Relaxed point defects in PbZrO3 (Pbam)

Each is one defect in a periodic cell, named by the atoms that it adds and removes. Nearby atoms may have rearranged, and its site needn't be the most stable one. Unless it was free, the lattice is the bulk crystal's, which may come from another functional.

Zn in place of one Pb atom (O48Pb15ZnZr16), loosely relaxed in r2SCAN:
80
Lattice="-5.9167 0 8.221 5.9167 0 8.221 0 11.8255 0" pbc="T T T"
O 0.351 2.609 1.602
O -0.081 8.934 1.664
Zr 1.419 4.357 1.991
O -0.074 5.786 2.122
Zr -1.394 7.359 2.054
O -0.096 11.755 2.488
Pb 1.181 1.436 4.131
O -1.273 1.893 4.105
O 1.569 4.092 4.071
Pb 1.807 7.314 4.102
O -1.624 7.731 4.098
O 1.363 10.005 4.079
Pb -1.808 4.405 4.19
Pb -1.211 10.403 4.179
O -3.041 5.981 5.82
O 2.88 5.991 5.811
O -0.032 11.802 5.786
O -2.952 0.031 5.908
O 2.903 0.06 5.935
O -0.065 5.854 6.028
Zr 4.379 1.462 6.144
Zr 1.438 4.438 6.144
Zr 1.547 10.347 6.144
Zr -1.534 1.483 6.172
Zr -1.439 7.378 6.164
Zr -4.399 10.419 6.178
O 3.207 3.145 6.311
O -2.664 3.19 6.296
O 0.248 2.776 6.384
O -0.142 8.972 6.403
O -3.089 8.847 6.508
O 2.862 8.801 6.453
O 4.543 1.116 8.219
O -1.203 1.186 8.219
Zn -5.24 1.378 8.221
Pb 1.238 1.521 8.217
Pb -1.681 4.428 8.218
Pb 4.191 4.393 8.216
O 1.786 4.712 8.218
O -4.055 4.769 8.217
O -1.735 7.019 8.218
O 4.13 6.996 8.218
Pb -4.18 7.437 8.223
Pb 1.783 7.444 8.221
Pb 4.66 10.248 8.219
Pb -1.2 10.253 8.22
O 1.22 10.703 8.216
O -4.762 11.181 8.217
O -3.085 8.852 9.929
O 2.867 8.808 9.978
O -0.138 8.966 10.031
O 0.252 2.773 10.054
O -2.661 3.193 10.14
O 3.213 3.152 10.128
Zr -1.533 1.484 10.266
Zr 4.377 1.46 10.292
Zr 1.436 4.44 10.29
Zr -1.44 7.378 10.273
Zr 1.545 10.346 10.291
Zr -4.398 10.419 10.256
O -0.072 5.848 10.409
O -2.957 0.037 10.531
O 2.898 0.064 10.499
O -3.047 5.984 10.618
O 2.876 5.997 10.623
O -0.034 11.799 10.65
Pb -1.804 4.409 12.243
Pb 1.176 1.437 12.3
O -1.272 1.896 12.331
Pb 1.808 7.308 12.343
O -1.624 7.729 12.34
Pb -1.212 10.408 12.262
O 1.571 4.091 12.364
O 1.366 10.001 12.355
O -0.096 11.752 13.947
O -0.068 5.79 14.31
Zr 1.417 4.355 14.444
Zr -1.394 7.357 14.384
O 0.353 2.608 14.835
O -0.083 8.933 14.771

Zn in place of one Pb atom (O48Pb15ZnZr16, charge +2), loosely relaxed in r2SCAN:
80
Lattice="-5.9167 0 8.221 5.9167 0 8.221 0 11.8255 0" pbc="T T T"
O 0.254 2.583 1.504
O -0.068 8.972 1.518
Zr 1.395 4.305 1.971
Zr -1.392 7.333 2.043
O -0.037 5.832 2.134
O -0.118 11.716 2.53
Pb 1.752 7.244 3.996
O -1.36 1.883 4.095
O 1.613 4.179 4.071
O -1.623 7.726 4.069
O 1.39 9.959 4.109
Pb 1.228 1.412 4.213
Pb -1.243 10.385 4.191
Pb -1.76 4.373 4.332
O -0.055 11.799 5.773
O -2.981 0.049 5.933
O 2.768 0.192 5.854
O -3.03 5.968 5.869
O 2.763 6.207 5.947
O -0.117 5.791 6.02
Zr 4.372 1.422 6.09
Zr 1.454 4.429 6.142
Zr -4.384 10.418 6.141
Zr -1.545 1.467 6.189
Zr -1.417 7.384 6.153
Zr 1.542 10.374 6.17
O 0.249 2.78 6.306
O -2.676 3.202 6.274
O 3.216 3.135 6.417
O -0.061 8.945 6.411
O -3.071 8.842 6.463
O 3.187 9.211 6.715
O 4.516 0.547 8.218
Zn -5.3 1.244 8.218
O -1.207 1.222 8.218
Pb 1.267 1.521 8.215
Pb 4.237 4.363 8.216
Pb -1.672 4.497 8.216
O -4.081 4.742 8.218
O 1.743 4.764 8.218
O 4.16 6.995 8.219
O -1.676 7.067 8.218
Pb 1.804 7.266 8.222
Pb -4.156 7.427 8.22
Pb 4.677 10.11 8.217
Pb -1.197 10.214 8.218
O 1.166 10.82 8.217
O -4.803 11.129 8.218
O 3.179 9.205 9.719
O 3.215 3.133 10.017
O -3.072 8.842 9.975
O -0.059 8.941 10.023
O 0.25 2.779 10.13
Zr -1.544 1.468 10.246
O -2.676 3.203 10.163
Zr 4.373 1.423 10.346
Zr 1.455 4.426 10.294
Zr -1.415 7.381 10.284
Zr -4.383 10.42 10.294
Zr 1.542 10.373 10.266
O -0.114 5.79 10.415
O -2.98 0.05 10.509
O 2.761 6.208 10.489
O 2.77 0.19 10.579
O -3.029 5.969 10.566
O -0.056 11.799 10.663
Pb -1.76 4.373 12.109
Pb 1.227 1.412 12.219
Pb -1.248 10.384 12.243
O -1.356 1.885 12.342
O 1.392 9.96 12.326
O 1.613 4.177 12.366
Pb 1.75 7.242 12.442
O -1.621 7.725 12.368
O -0.125 11.708 13.908
O -0.04 5.828 14.304
Zr -1.39 7.332 14.395
Zr 1.393 4.302 14.466
O 0.255 2.579 14.93
O -0.062 8.966 14.922

Zn in place of one Pb atom (O48Pb15ZnZr16, charge -2), loosely relaxed in r2SCAN:
80
Lattice="-5.9167 0 8.221 5.9167 0 8.221 0 11.8255 0" pbc="T T T"
O -0.202 8.986 1.821
O 0.081 2.902 1.992
Zr 1.393 4.417 2.029
Zr -1.439 7.364 2.064
O 0.036 5.957 2.183
O -0.025 11.797 2.436
Pb 1.793 7.346 4.04
O -1.362 1.795 4.147
O 1.62 4.116 4.114
O -1.651 7.741 4.107
O 1.328 9.96 4.116
Pb -1.206 10.419 4.118
Pb 1.088 1.525 4.17
Pb -1.823 4.346 4.176
O -2.986 5.934 5.782
O 2.911 5.942 5.84
O -0.023 11.819 5.8
O -2.876 11.713 5.91
O 2.955 11.822 5.964
O -0.07 5.859 6.06
Zr 1.54 10.373 6.141
Zr -1.609 1.456 6.201
Zr 4.429 1.472 6.2
O -2.695 3.205 6.249
Zr 1.419 4.45 6.155
Zr -1.446 7.376 6.151
Zr -4.401 10.387 6.154
O 0.193 2.788 6.347
O 3.106 3.07 6.38
O -3.179 8.708 6.355
O -0.184 8.981 6.434
O 2.793 8.775 6.465
O -1.108 1.141 8.218
O 4.537 1.19 8.219
Zn -4.35 1.518 8.229
Pb 1.234 1.549 8.215
Pb 4.141 4.313 8.215
Pb -1.757 4.459 8.218
O 1.761 4.712 8.218
O -4.121 4.771 8.218
O -1.811 7.044 8.218
O 4.152 7.035 8.219
Pb -4.223 7.527 8.22
Pb 1.772 7.471 8.22
Pb -1.178 10.275 8.219
Pb 4.722 10.265 8.22
O -4.686 10.471 8.217
O 1.177 10.715 8.217
O 2.797 8.78 9.968
O -0.18 8.976 9.999
O 0.196 2.783 10.091
O 3.112 3.077 10.058
O -3.17 8.715 10.077
Zr -1.609 1.455 10.232
Zr 4.427 1.47 10.237
O -2.689 3.211 10.187
Zr 1.416 4.452 10.28
Zr -1.449 7.376 10.286
Zr -4.4 10.383 10.281
Zr 1.539 10.372 10.295
O -0.079 5.852 10.372
O 2.951 0 10.473
O -2.878 11.713 10.528
O 2.907 5.946 10.592
O -0.025 11.819 10.637
O -2.992 5.939 10.656
Pb 1.088 1.524 12.262
O -1.366 1.795 12.288
O 1.62 4.118 12.32
Pb -1.814 4.347 12.259
O -1.65 7.744 12.33
O 1.328 9.958 12.32
Pb -1.209 10.425 12.321
Pb 1.791 7.345 12.405
O -0.023 11.799 13.999
O 0.046 5.967 14.255
O 0.073 2.91 14.443
Zr 1.393 4.415 14.406
Zr -1.439 7.363 14.374
O -0.203 8.987 14.615

Zn in place of one Pb atom (O48Pb15ZnZr16, charge -1, atomic moments summing to 0.5 μB), loosely relaxed in r2SCAN:
80
Lattice="-5.9167 0 8.221 5.9167 0 8.221 0 11.8255 0" pbc="T T T"
O 0.183 2.824 1.722
O -0.177 8.974 1.832
Zr 1.421 4.428 2.028
Zr -1.426 7.363 2.064
O 0.012 5.909 2.179
O -0.023 11.781 2.449
Pb 1.809 7.386 4.048
O -1.297 1.841 4.106
O 1.595 4.071 4.094
O -1.632 7.731 4.11
O 1.34 9.975 4.117
Pb -1.169 10.379 4.131
Pb 1.146 1.48 4.17
Pb -1.802 4.42 4.184
O -2.975 5.926 5.78
O 2.929 5.92 5.81
O -0.005 11.82 5.794
O -2.886 11.77 5.92
O 2.953 0.014 5.999
O -0.06 5.856 6.037
Zr 1.434 4.447 6.146
Zr -1.565 1.467 6.18
Zr 4.412 1.458 6.169
Zr -1.43 7.379 6.161
Zr -4.376 10.412 6.163
Zr 1.548 10.36 6.154
O -2.687 3.179 6.282
O 0.222 2.778 6.359
O 3.137 3.067 6.4
O -3.162 8.718 6.351
O 2.791 8.752 6.435
O -0.175 8.989 6.421
O 4.713 1.128 8.219
O -1.165 1.165 8.219
Pb 1.237 1.546 8.214
Zn -5.048 1.811 8.22
Pb -1.733 4.41 8.217
Pb 4.154 4.361 8.219
O 1.754 4.733 8.217
O -4.084 4.785 8.218
O 4.143 7.04 8.218
O -1.792 7.054 8.217
Pb -4.204 7.534 8.218
Pb 1.774 7.456 8.224
Pb -1.183 10.291 8.218
Pb 4.75 10.265 8.219
O -4.681 10.493 8.217
O 1.176 10.7 8.219
O 3.14 3.07 10.04
O 2.8 8.76 9.996
O -0.172 8.983 10.01
O 0.23 2.772 10.082
O -3.152 8.725 10.081
O -2.681 3.184 10.152
Zr -1.567 1.467 10.256
Zr 4.41 1.455 10.266
Zr 1.434 4.451 10.287
Zr -1.43 7.378 10.275
Zr -4.375 10.408 10.27
Zr 1.547 10.356 10.285
O 2.945 0.02 10.439
O -0.071 5.844 10.396
O -2.893 11.773 10.518
O 2.924 5.924 10.625
O -0.009 11.817 10.64
O -2.982 5.932 10.656
Pb -1.805 4.418 12.244
Pb 1.141 1.476 12.258
O -1.299 1.844 12.33
O 1.595 4.074 12.341
O -1.633 7.734 12.327
O 1.338 9.974 12.318
Pb -1.163 10.384 12.316
Pb 1.806 7.394 12.402
O -0.021 11.785 13.989
O 0.024 5.918 14.256
Zr 1.421 4.426 14.409
Zr -1.424 7.362 14.374
O -0.183 8.977 14.604
O 0.177 2.831 14.719
